Relaxed surfaces of ZnIr4 (I4/m)

Miller indices refer to the conventional cell with roughly a = 6.0 Å, c = 3.8 Å. A slab's termination, or an adsorbate's site, needn't be the most stable one. Unless it was free, the lattice is the bulk crystal's, which may come from another functional.

A (121) slab (24 Ir and 6 Zn atoms), relaxed in r2SCAN:
30
Lattice="4.6843 0 0 -2.3095 6.7799 0 0 0 25.4244" pbc="T T F"
Zn 3.911 1.359 6.956
Ir 1.598 5.384 7.234
Ir 1.585 2.689 7.286
Ir -0.736 4.082 7.257
Ir -0.788 6.773 7.266
Ir 3.138 0.035 9.351
Ir 0.774 1.319 9.419
Ir 3.133 2.697 9.409
Zn 0.801 4.067 9.427
Ir -1.522 5.4 9.37
Ir 2.382 1.35 11.59
Ir 0.007 2.731 11.585
Ir 2.372 4.059 11.62
Ir 0.001 5.435 11.618
Zn -2.307 6.777 11.613
Ir 3.885 1.377 13.835
Zn 1.58 2.73 13.811
Ir -0.728 4.072 13.807
Ir 1.586 5.448 13.804
Ir -0.734 6.776 13.84
Ir 3.134 0.03 16.016
Ir 0.81 1.408 16.006
Zn -1.528 5.44 15.998
Ir 3.129 2.692 16.074
Ir 0.796 4.107 16.054
Ir -0.002 0.038 18.139
Ir 0.062 2.734 18.158
Ir 2.36 4.123 18.191
Ir 0.009 5.425 18.168
Zn 2.356 1.368 18.469

A (231) slab (56 Ir and 14 Zn atoms), relaxed in r2SCAN:
70
Lattice="9.3685 0 0 -0.7263 9.7607 0 0 0 25.0715" pbc="T T F"
Zn -0.665 9.598 7.251
Ir 1.59 8.31 7.584
Ir 6.292 8.307 7.595
Ir 8.635 7.026 7.878
Ir 3.966 7.071 7.862
Ir 1.638 5.798 8.152
Ir 6.311 5.796 8.181
Zn 1.588 3.126 8.447
Zn 6.282 3.116 8.47
Ir 3.941 4.491 8.53
Ir 8.629 4.465 8.518
Ir 8.596 1.876 9.026
Ir 3.913 1.918 9.06
Ir 6.241 0.53 9.323
Ir 1.606 0.556 9.268
Ir 3.202 9.043 9.427
Ir 7.824 9.004 9.592
Ir 0.847 7.634 9.904
Ir 5.497 7.644 9.928
Zn 3.153 6.339 10.277
Zn 7.837 6.326 10.287
Ir 0.805 4.979 10.565
Ir 5.492 4.978 10.581
Ir 3.135 3.64 10.895
Ir 7.823 3.629 10.895
Ir 0.812 2.377 11.111
Ir 5.497 2.383 11.128
Ir 3.175 0.998 11.435
Ir 7.844 1.008 11.454
Zn 0.079 9.486 11.713
Zn 4.752 9.486 11.745
Ir 2.395 8.165 12.064
Ir 7.07 8.16 12.081
Ir 0.072 6.833 12.37
Ir 4.752 6.832 12.388
Ir 2.372 5.507 12.684
Ir 7.053 5.506 12.702
Ir 0.055 4.178 12.99
Ir 4.73 4.174 13.008
Zn 2.372 2.852 13.326
Zn 7.045 2.853 13.358
Ir 0.007 1.57 13.618
Ir 4.676 1.58 13.636
Ir 2.353 0.194 13.943
Ir 7.039 0.2 13.961
Ir 3.989 8.698 14.176
Ir 8.67 8.709 14.176
Ir 1.633 7.36 14.491
Ir 6.32 7.36 14.506
Zn 3.972 5.999 14.794
Zn 8.656 6.012 14.784
Ir 1.628 4.694 15.144
Ir 6.278 4.705 15.167
Ir 8.669 3.334 15.48
Ir 3.923 3.295 15.644
Ir 1.609 2.048 15.749
Ir 6.245 2.021 15.803
Ir 3.938 0.659 16.011
Ir 8.623 0.702 16.045
Ir 3.183 7.848 16.541
Ir 7.864 7.873 16.554
Zn 0.843 9.222 16.602
Zn 5.536 9.212 16.624
Ir 0.813 6.542 16.891
Ir 5.487 6.541 16.919
Ir 3.158 5.267 17.21
Ir 7.858 5.312 17.194
Ir 0.832 4.031 17.476
Ir 5.535 4.029 17.488
Zn 7.789 2.741 17.821

A (101) slab (40 Ir and 10 Zn atoms), relaxed in r2SCAN:
50
Lattice="4.6843 0 0 -1.5832 9.2338 0 0 0 30.5557" pbc="T T F"
Zn 4.563 0.03 7.278
Ir 3.078 2.142 8.02
Ir 2.334 6.757 8.059
Ir 0.716 8.888 8.511
Ir 1.547 4.298 8.567
Ir 0.761 1.796 8.968
Ir -0.015 6.372 8.981
Ir 3.892 3.835 9.741
Ir 3.089 8.463 9.82
Zn 3.086 1.321 10.48
Zn 2.303 5.941 10.503
Ir 1.509 3.437 11.04
Ir 0.725 8.07 11.065
Ir 0.728 0.941 11.713
Ir -0.072 5.548 11.678
Ir 3.899 3.07 12.351
Ir 3.103 7.688 12.366
Ir 3.09 0.523 13.037
Ir 2.301 5.136 13.027
Zn 1.52 2.681 13.661
Zn 0.723 7.287 13.662
Ir 0.736 0.206 14.281
Ir -0.059 4.825 14.262
Ir 3.823 2.273 14.934
Ir 3.026 6.885 14.937
Ir 2.32 4.406 15.618
Ir 1.523 9.018 15.621
Ir 1.508 1.851 16.275
Ir 0.72 6.466 16.294
Zn -0.062 4.004 16.894
Zn -0.859 8.61 16.895
Ir 3.839 1.534 17.518
Ir 3.044 6.155 17.529
Ir 2.242 3.603 18.19
Ir 1.447 8.221 18.205
Ir 1.516 1.116 18.842
Ir 0.733 5.744 18.878
Ir -0.064 3.221 19.491
Ir -0.848 7.854 19.515
Zn 3.843 0.736 20.076
Zn 3.042 5.35 20.052
Ir 2.256 2.828 20.735
Ir 1.453 7.456 20.815
Ir 1.484 0.262 21.588
Ir 0.676 4.919 21.575
Ir -0.055 2.403 22.044
Ir -0.886 6.994 21.989
Ir 3.011 4.534 22.497
Ir 2.267 9.149 22.536
Zn 2.365 2.028 23.277
